Relaxed crystal structures

VO2 (P21/c), relaxed in r2SCAN:
{"group": "P2_1/c", "cell": {"a": 7.465, "b": 4.458, "c": 5.38, "beta": 102.25}, "sites": [["V", "2a", 0, 0, 0], ["V", "4e", 0.333, -0.0009, 0.7794], ["O", "4e", 0.1085, 0.2144, 0.7529], ["O", "4e", 0.2283, 0.7751, 0.0495], ["O", "4e", 0.4418, 0.2289, 0.1113]]}

VO2 (I4/m), relaxed in r2SCAN:
{"group": "I4/m", "cell": {"a": 9.796, "c": 2.996}, "sites": [["V", "8h", 0.329, 0.1496, 0], ["O", "8h", 0.1589, 0.2079, 0], ["O", "8h", 0.529, 0.1664, 0]]}

VO2 (I4/m), relaxed in r2SCAN:
{"group": "I4/m", "cell": {"a": 10.027, "c": 2.839}, "sites": [["V", "8h", 0.3625, 0.1778, 0], ["O", "8h", 0.1564, 0.2033, 0], ["O", "8h", 0.5442, 0.1613, 0]]}
